Relaxed structures from a DFT study of interstitial F in amorphous In-Ga-Zn oxide (In:Ga:Zn = 1:2:1)

They can include metastable forms and reference structures, such as a clean host or a free molecule. Learned potentials proposed many of the starting structures, and made any amorphous part.

A periodic cell (FGa36In18O99Zn18, charge -1), relaxed in r2SCAN:
172
Lattice="12.9681 0 0 0 12.9681 0 0 0 12.9681" pbc="T T T"
In 8.512 12.825 0.003
O 0.003 1.509 0.142
Ga 11.406 8.404 0.126
Ga 5.774 10.74 0.085
Ga 1.171 6.304 0.249
O 2.608 7.584 0.294
O 11.637 10.269 0.363
O 12.686 5.01 0.467
O 5.149 5.168 0.492
Zn 2.659 3.552 0.599
O 6.86 9.288 0.621
Ga 8.63 9.83 0.728
O 9.685 8.266 0.806
O 12.933 7.719 0.898
In 11.105 1.428 1.008
O 7.149 11.802 1.071
O 4.616 11.905 1.056
O 3.384 1.839 1.151
O 7.688 3.653 1.154
Ga 9.158 6.507 1.192
Ga 1.506 1.126 1.271
O 2.26 5.228 1.315
O 1.784 10.227 1.347
Zn 3.77 6.433 1.46
O 9.099 1.132 1.575
Ga 6.509 5.005 1.716
O 7.435 6.58 1.76
Ga 12.85 4.129 2.063
Ga 0.817 8.889 2.069
Ga 11.259 10.96 2.099
O 1.11 2.73 2.234
O 11.262 3.15 2.209
Zn 6.412 8.21 2.197
O 11.674 12.705 2.245
O 6.285 1.462 2.331
O 9.424 10.652 2.263
Ga 5.996 12.595 2.298
Ga 7.915 2.256 2.384
O 10.348 5.887 2.388
O 4.603 7.777 2.526
In 2.972 11.53 2.504
O 1.344 12.825 2.615
Zn 4.435 1.92 2.793
O 12.242 9.635 2.97
O 1.697 7.936 3.349
O 6.168 4.578 3.432
O 4.339 12.961 3.408
Ga 12.824 0.147 3.793
O 0.368 4.767 3.773
O 6.77 11.828 3.812
Ga 10.616 2.891 3.916
O 8.745 2.975 3.869
Ga 3.484 8.306 3.866
O 7.288 8.784 3.857
O 3.681 3.093 4.032
F 3.568 5.849 3.979
O 3.621 10.202 3.953
Ga 10.537 6.075 4.14
In 1.679 3.092 4.246
In 8.38 10.607 4.154
Zn 0.725 6.602 4.281
O 11.457 1.397 4.483
Ga 4.695 4.474 4.672
O 11.772 7.305 4.731
Ga 11.662 9.225 4.678
O 1.154 1.159 4.858
O 12.184 11.765 4.917
O 10.925 4.41 4.976
In 7.665 4.33 5.077
O 8.942 6.343 5.145
O 9.905 9.471 5.119
In 5.27 12.311 5.128
Ga 7.458 7.569 5.163
O 5.951 3.304 5.599
O 6.428 6.123 5.685
O 3.416 8.216 5.742
Zn 10.924 0.12 5.894
Zn 3.146 10.139 5.914
O 1.787 11.458 6.112
Ga 2.079 0.335 6.15
O 12.709 9.386 6.198
O 8.486 11.332 6.232
O 1.487 3.588 6.307
In 12.601 4.501 6.294
O 0.838 6.372 6.254
O 3.932 5.039 6.42
O 3.854 0.285 6.51
O 9.457 1.192 6.649
Ga 0.03 11.169 6.643
O 6.258 0.424 6.688
Zn 2.746 6.704 6.68
O 5.013 10.714 6.652
O 7.654 8.488 6.774
Ga 9.137 9.677 6.902
O 8.785 4.134 6.959
Ga 5.445 5.801 7.23
In 12.386 7.598 7.198
In 9.355 6.25 7.272
In 5.573 2.425 7.368
Ga 9.992 2.732 7.394
O 11.856 2.815 7.436
Zn 5.897 9.153 7.432
O 11.61 12.089 7.43
O 11.408 5.678 7.64
O 10.277 8.155 7.632
In 8.098 12.929 7.641
Ga 2.598 4.038 7.723
O 1.177 0.652 7.755
Ga 5.01 12.247 7.794
O 5.213 7.392 8.076
O 3.753 2.68 8.305
O 6.046 4.477 8.272
O 2.527 5.78 8.469
Ga 0.186 2.017 8.567
O 0.923 10.916 8.622
O 9.155 10.3 8.703
O 7.053 1.951 8.826
Zn 10.608 11.693 8.929
O 6.554 12.112 8.945
Ga 1.944 12.399 8.991
O 1.317 3.392 9.112
O 3.736 11.87 9.082
In 7.759 3.956 9.202
O 12.743 8.201 9.187
O 9.736 3.065 9.251
Zn 10.761 4.767 9.318
O 8.978 5.79 9.32
O 5.908 9.491 9.497
O 9.287 12.963 9.526
In 10.317 8.615 9.745
Ga 5.404 7.758 9.888
Ga 0.278 9.884 9.963
O 12.313 1.558 10.181
Ga 2.907 5.98 10.237
O 1.962 0.701 10.287
In 3.236 2.468 10.334
In 7.726 10.398 10.279
O 11.399 10.381 10.266
Zn 4.71 10.867 10.373
In 6.529 0.704 10.45
Zn 12.739 6.777 10.532
O 3.65 7.657 10.51
In 10.232 1.519 10.638
O 11.966 4.941 10.703
O 8.5 8.48 10.683
O 4.029 4.606 10.778
Zn 0.627 3.978 10.956
O 6.312 6.622 10.974
Zn 8.303 6.625 11.111
O 4.741 1.302 11.255
O 7.112 4.042 11.25
O 1.374 6.005 11.301
O 1.448 9.598 11.346
O 11.308 7.72 11.425
Ga 0.59 0.743 11.526
O 6.386 11.608 11.453
O 12.924 11.948 11.496
O 7.993 1.472 11.746
Ga 5.579 5.06 11.651
O 1.921 2.96 11.874
Ga 2.98 8.72 11.928
Ga 11.173 11.376 11.886
O 4.327 9.964 12.033
O 9.131 10.854 12.17
O 10.525 0.121 12.284
O 10.155 2.962 12.284
Ga 8.327 3.301 12.437
Zn 11.026 4.763 12.451
O 9.226 5.599 12.532
Zn 1.254 11.103 12.694
Zn 3.933 0.458 12.771
O 2.082 12.868 12.867

A periodic cell (FGa36In18O99Zn18, charge -1), relaxed in HSE06:
172
Lattice="12.9681 0 0 0 12.9681 0 0 0 12.9681" pbc="T T T"
In 8.519 12.823 0.007
O 0.001 1.507 0.141
Ga 11.4 8.415 0.127
Ga 5.775 10.741 0.08
Ga 1.169 6.31 0.245
O 2.607 7.589 0.27
O 11.619 10.277 0.376
O 12.681 5.02 0.473
O 5.172 5.18 0.491
Zn 2.655 3.55 0.584
O 6.86 9.306 0.65
Ga 8.631 9.839 0.744
O 9.689 8.28 0.823
O 12.932 7.733 0.889
In 11.112 1.415 1.011
O 7.141 11.821 1.059
O 4.617 11.898 1.06
O 3.388 1.841 1.151
O 7.674 3.634 1.15
Ga 9.156 6.522 1.202
Ga 1.508 1.128 1.267
O 2.267 5.234 1.286
Zn 3.776 6.443 1.427
O 1.762 10.239 1.361
O 9.105 1.145 1.558
Ga 6.519 4.998 1.724
O 7.434 6.574 1.769
Ga 12.862 4.123 2.053
Ga 0.801 8.897 2.074
Ga 11.247 10.964 2.112
O 1.124 2.733 2.227
O 11.279 3.135 2.204
Zn 6.405 8.202 2.212
O 11.678 12.705 2.246
O 9.415 10.66 2.284
Ga 6 12.583 2.305
O 6.301 1.446 2.374
Ga 7.922 2.253 2.392
O 10.325 5.887 2.406
O 4.592 7.771 2.534
In 2.969 11.53 2.501
O 1.355 12.836 2.615
Zn 4.431 1.899 2.799
O 12.225 9.636 2.979
O 1.68 7.926 3.338
O 6.178 4.562 3.438
O 4.348 12.94 3.412
Ga 12.832 0.155 3.792
O 0.387 4.76 3.755
O 6.766 11.81 3.82
Ga 10.629 2.898 3.91
O 8.757 2.986 3.866
Ga 3.459 8.306 3.855
O 7.305 8.768 3.865
O 3.58 10.192 3.934
O 3.681 3.072 4.045
F 3.575 5.817 3.976
Ga 10.538 6.066 4.149
In 1.683 3.096 4.243
In 8.368 10.592 4.169
Zn 0.712 6.594 4.284
O 11.461 1.402 4.478
Ga 4.697 4.454 4.672
O 11.766 7.302 4.725
Ga 11.646 9.208 4.679
O 1.166 1.167 4.854
O 12.196 11.778 4.912
O 10.958 4.408 4.971
In 7.664 4.316 5.086
O 9.902 9.485 5.135
In 5.295 12.352 5.136
O 8.963 6.347 5.173
Ga 7.481 7.562 5.175
O 5.955 3.307 5.616
O 6.461 6.114 5.691
O 3.396 8.213 5.727
Zn 10.928 0.127 5.89
Zn 3.155 10.146 5.895
Ga 2.075 0.327 6.146
O 1.78 11.456 6.125
O 12.683 9.384 6.2
O 8.474 11.331 6.241
O 1.486 3.612 6.299
In 12.601 4.502 6.316
O 0.82 6.38 6.264
O 3.944 5.04 6.42
O 3.849 0.275 6.501
O 5.016 10.732 6.637
Ga 0.021 11.167 6.626
O 6.251 0.448 6.702
O 9.452 1.182 6.659
Zn 2.741 6.695 6.674
O 7.645 8.507 6.767
O 8.804 4.128 6.942
Ga 9.128 9.678 6.912
Ga 5.457 5.797 7.22
In 12.381 7.605 7.208
In 9.375 6.231 7.28
In 5.584 2.451 7.391
Ga 9.987 2.722 7.396
O 11.851 2.817 7.447
Zn 5.893 9.162 7.425
O 11.61 12.083 7.42
O 11.416 5.681 7.648
In 8.088 12.926 7.638
Ga 2.597 4.035 7.723
O 10.267 8.146 7.652
O 1.183 0.657 7.752
Ga 4.995 12.253 7.787
O 5.218 7.388 8.062
O 3.763 2.694 8.314
O 6.074 4.485 8.265
O 2.537 5.769 8.472
Ga 0.186 2.008 8.57
O 0.917 10.924 8.633
O 9.152 10.305 8.71
O 7.038 1.963 8.848
Zn 10.608 11.702 8.923
O 6.539 12.126 8.939
Ga 1.942 12.398 8.985
O 1.312 3.386 9.102
O 3.731 11.868 9.076
O 9.728 3.057 9.247
In 7.761 3.953 9.218
O 12.745 8.208 9.184
Zn 10.758 4.753 9.322
O 8.973 5.772 9.31
O 9.294 0.015 9.508
O 5.917 9.48 9.489
In 10.324 8.636 9.746
Ga 5.405 7.748 9.869
Ga 0.277 9.886 9.962
O 12.308 1.547 10.177
Ga 2.912 5.975 10.237
O 1.948 0.703 10.276
In 3.233 2.454 10.329
In 7.726 10.377 10.282
O 11.399 10.396 10.267
In 6.516 0.694 10.444
Zn 4.723 10.859 10.357
Zn 12.731 6.783 10.538
O 3.657 7.652 10.5
In 10.238 1.517 10.631
O 11.96 4.947 10.706
O 8.516 8.485 10.677
O 4.037 4.611 10.785
Zn 0.636 3.992 10.938
O 6.315 6.62 10.958
Zn 8.308 6.627 11.107
O 4.73 1.283 11.238
O 7.119 4.045 11.258
O 1.374 6.01 11.293
O 1.459 9.608 11.333
O 11.318 7.759 11.419
O 6.397 11.584 11.44
Ga 0.587 0.738 11.527
O 12.917 11.95 11.513
Ga 5.586 5.067 11.652
O 7.956 1.443 11.758
O 1.927 2.964 11.856
Ga 2.985 8.722 11.909
Ga 11.171 11.379 11.896
O 4.328 9.967 12.025
O 9.131 10.859 12.188
O 10.518 0.126 12.279
O 10.123 2.958 12.259
Ga 8.297 3.248 12.438
Zn 11.012 4.756 12.453
O 9.244 5.642 12.542
Zn 1.263 11.104 12.692
Zn 3.932 0.462 12.779
O 2.079 12.878 12.86

A periodic cell (Ga36In18O99Zn18), relaxed in r2SCAN:
171
Lattice="12.9681 0 0 0 12.9681 0 0 0 12.9681" pbc="T T T"
In 8.507 12.817 0.016
O 12.959 1.503 0.123
Ga 11.398 8.405 0.132
Ga 5.764 10.737 0.1
Ga 1.188 6.322 0.243
O 2.654 7.59 0.263
O 12.706 5.015 0.443
O 11.634 10.266 0.378
O 5.185 5.194 0.496
Zn 2.622 3.56 0.648
O 6.811 9.277 0.7
O 9.674 8.269 0.808
Ga 8.596 9.82 0.758
O 12.948 7.732 0.885
In 11.097 1.43 1.006
O 3.362 1.827 1.125
O 7.138 11.801 1.082
O 4.609 11.908 1.075
Ga 1.486 1.127 1.248
O 7.684 3.648 1.166
Ga 9.165 6.512 1.197
O 2.272 5.264 1.335
Zn 3.812 6.446 1.361
O 1.794 10.217 1.372
O 9.099 1.119 1.589
Ga 6.536 5.01 1.729
O 7.451 6.585 1.792
Ga 12.844 4.154 2.054
Ga 0.796 8.898 2.083
Ga 11.24 10.967 2.104
O 1.109 2.75 2.206
O 11.273 3.154 2.206
Zn 6.36 8.166 2.257
O 9.41 10.649 2.279
Ga 5.991 12.606 2.305
O 11.655 12.711 2.26
O 6.279 1.476 2.352
Ga 7.923 2.247 2.39
O 10.399 5.9 2.36
In 2.955 11.574 2.495
O 1.319 12.844 2.608
Zn 4.411 1.929 2.751
O 4.609 7.5 2.761
O 12.241 9.654 2.982
O 1.705 7.909 3.331
O 4.314 0.042 3.425
O 6.226 4.636 3.474
Ga 12.819 0.153 3.799
O 3.643 3.349 3.757
O 0.398 4.797 3.754
O 6.746 11.832 3.819
Ga 10.639 2.893 3.915
O 8.768 2.97 3.867
Ga 3.448 8.392 3.86
O 7.266 8.787 3.877
O 3.635 10.24 3.933
Ga 10.581 6.09 4.116
In 1.671 3.104 4.224
In 8.363 10.614 4.163
Zn 0.673 6.64 4.308
O 11.487 1.412 4.504
Ga 4.847 4.309 4.686
O 11.788 7.342 4.725
Ga 11.666 9.272 4.698
O 1.197 1.178 4.845
O 12.195 11.775 4.939
O 10.954 4.42 4.958
In 7.734 4.298 5.117
O 9.029 6.377 5.133
O 9.905 9.486 5.126
In 5.266 12.349 5.136
Ga 7.536 7.57 5.163
O 6.008 3.151 5.571
O 3.36 8.234 5.723
O 6.64 6.078 5.791
Zn 10.928 0.129 5.907
Zn 3.147 10.159 5.933
O 4.018 5.227 6.081
O 1.796 11.481 6.125
Ga 2.083 0.354 6.164
O 12.713 9.405 6.22
O 8.477 11.337 6.232
O 1.511 3.624 6.285
In 12.585 4.499 6.321
O 0.82 6.372 6.283
O 3.861 0.345 6.526
O 4.998 10.73 6.646
O 6.26 0.409 6.714
O 9.448 1.186 6.658
Zn 2.727 6.706 6.67
Ga 0.04 11.185 6.679
O 7.669 8.508 6.773
Ga 9.144 9.693 6.909
O 8.801 4.127 6.975
Ga 5.437 5.822 7.17
In 12.366 7.614 7.213
In 9.339 6.265 7.27
In 5.534 2.387 7.394
Ga 9.982 2.713 7.426
O 11.844 2.799 7.434
Zn 5.919 9.174 7.415
O 11.613 12.113 7.453
O 10.274 8.164 7.646
In 8.1 12.909 7.65
O 11.393 5.681 7.656
O 1.174 0.67 7.764
Ga 2.462 3.948 7.818
Ga 5.013 12.244 7.806
O 5.203 7.405 8.027
O 5.98 4.452 8.2
O 3.707 2.676 8.333
O 2.675 5.704 8.41
Ga 0.123 1.976 8.594
O 0.918 10.935 8.633
O 9.15 10.313 8.708
O 7.02 1.963 8.846
Zn 10.601 11.707 8.945
O 6.549 12.106 8.963
Ga 1.946 12.415 9.002
O 1.21 3.396 9.135
O 3.732 11.885 9.089
In 7.71 3.972 9.174
O 12.747 8.212 9.197
O 9.707 3.069 9.27
Zn 10.726 4.775 9.335
O 8.938 5.789 9.31
O 5.904 9.493 9.478
O 9.255 12.959 9.54
Ga 5.401 7.756 9.842
In 10.305 8.62 9.755
Ga 0.266 9.902 9.974
O 12.26 1.494 10.185
Ga 2.924 5.964 10.216
O 1.938 0.721 10.299
In 7.719 10.398 10.283
O 11.38 10.382 10.272
In 3.247 2.46 10.395
Zn 4.721 10.875 10.371
In 6.544 0.698 10.466
Zn 12.729 6.787 10.539
O 3.64 7.655 10.454
In 10.183 1.519 10.66
O 11.948 4.954 10.708
O 8.485 8.479 10.686
O 4.034 4.597 10.792
O 6.297 6.621 10.941
Zn 0.601 3.994 11.016
Zn 8.289 6.624 11.108
O 7.108 4.044 11.242
O 4.745 1.277 11.267
O 1.387 6.016 11.276
O 1.442 9.588 11.347
O 11.292 7.716 11.434
Ga 0.55 0.704 11.519
O 6.383 11.6 11.468
O 12.918 11.908 11.501
Ga 5.586 5.065 11.648
O 8.002 1.479 11.761
O 1.921 2.996 11.896
Ga 2.988 8.72 11.878
Ga 11.154 11.362 11.899
O 4.328 9.965 12.028
O 9.11 10.838 12.196
O 10.517 0.109 12.293
O 10.156 2.967 12.305
Ga 8.332 3.332 12.44
Zn 11.018 4.776 12.458
O 9.2 5.587 12.539
Zn 1.249 11.072 12.709
Zn 3.919 0.43 12.767
O 2.071 12.839 12.874
